Relaxed structures: P42/mnm MgF2(101) on P63/mmc WS2(0001)

2 cells of MgF2(101) on 6 of WS2(0001), with [10-1] along [1-100]; the film is strained by +3.6% and −0.2% in the plane and −1.2% along its normal. The learned potential PET-MAD placed the film on the substrate, for up to three pairs of terminations. DFT then relaxed up to 6 Å on each side of the interface, with the rest of the substrate held and the rest of the film rigid, and the same atoms of each slab alone.

The strained slab of P42/mnm MgF2(101) alone (64 F and 32 Mg atoms), relaxed in r2SCAN+rVV10:
96
Lattice="0 5.4861 0 -9.5022 0 0 0 0 32" pbc="T T F"
F -6.323 1.388 6.54
F -1.571 1.389 6.541
F -5.87 4.131 6.541
F -1.118 4.131 6.54
Mg -5.043 0.172 7.284
Mg -0.291 0.172 7.284
Mg -7.15 2.915 7.285
Mg -2.399 2.915 7.285
F -8.733 1.821 7.918
F -3.982 1.821 7.918
F -8.21 4.564 7.917
F -3.46 4.564 7.918
F -5.823 0.318 9.068
F -1.073 0.319 9.067
F -6.368 3.062 9.068
F -1.618 3.061 9.068
Mg -4.886 1.934 9.739
Mg -0.134 1.934 9.739
Mg -7.307 4.678 9.739
Mg -2.556 4.678 9.739
F -8.195 0.804 10.483
F -3.444 0.804 10.483
F -8.749 3.547 10.482
F -3.998 3.547 10.482
F -5.813 2.001 11.511
F -1.062 2.002 11.511
F -6.379 4.746 11.511
F -1.629 4.745 11.511
Mg -7.284 0.875 12.255
Mg -2.533 0.875 12.255
Mg -4.91 3.618 12.253
Mg -0.159 3.618 12.253
F -8.226 2.46 13.006
F -3.475 2.46 13.006
F -8.716 5.199 13.006
F -3.965 5.199 13.006
F -6.341 0.958 13.997
F -1.589 0.958 13.997
F -5.853 3.7 13.996
F -1.102 3.7 13.996
Mg -4.91 5.282 14.748
Mg -0.159 5.282 14.748
Mg -7.284 2.539 14.75
Mg -2.533 2.539 14.75
F -8.716 1.377 15.501
F -3.965 1.377 15.501
F -8.226 4.124 15.501
F -3.475 4.124 15.501
F -6.341 2.622 16.493
F -1.589 2.622 16.493
F -5.853 5.364 16.491
F -1.102 5.364 16.491
Mg -4.91 1.46 17.243
Mg -0.159 1.46 17.243
Mg -7.284 4.204 17.246
Mg -2.533 4.204 17.246
F -8.226 0.302 17.996
F -3.475 0.302 17.996
F -8.716 3.041 17.996
F -3.965 3.041 17.996
F -5.853 1.542 18.986
F -1.102 1.542 18.986
F -6.341 4.287 18.988
F -1.589 4.287 18.988
Mg -7.284 0.382 19.741
Mg -2.533 0.382 19.741
Mg -4.91 3.125 19.739
Mg -0.159 3.125 19.739
F -8.226 1.967 20.491
F -3.475 1.967 20.491
F -8.716 4.706 20.492
F -3.965 4.706 20.492
F -6.359 0.455 21.503
F -1.607 0.455 21.503
F -5.83 3.195 21.503
F -1.079 3.195 21.503
Mg -7.263 2.057 22.249
Mg -2.512 2.057 22.249
Mg -4.929 4.799 22.248
Mg -0.178 4.799 22.248
F -8.738 0.92 22.925
F -3.987 0.92 22.925
F -8.209 3.661 22.929
F -3.458 3.661 22.929
F -6.356 2.169 24.078
F -1.605 2.169 24.078
F -5.838 4.911 24.076
F -1.087 4.911 24.076
Mg -4.773 1.067 24.704
Mg -0.022 1.067 24.704
Mg -7.42 3.812 24.706
Mg -2.669 3.812 24.706
F -8.691 2.585 25.462
F -3.94 2.585 25.462
F -8.254 5.33 25.466
F -3.502 5.33 25.466
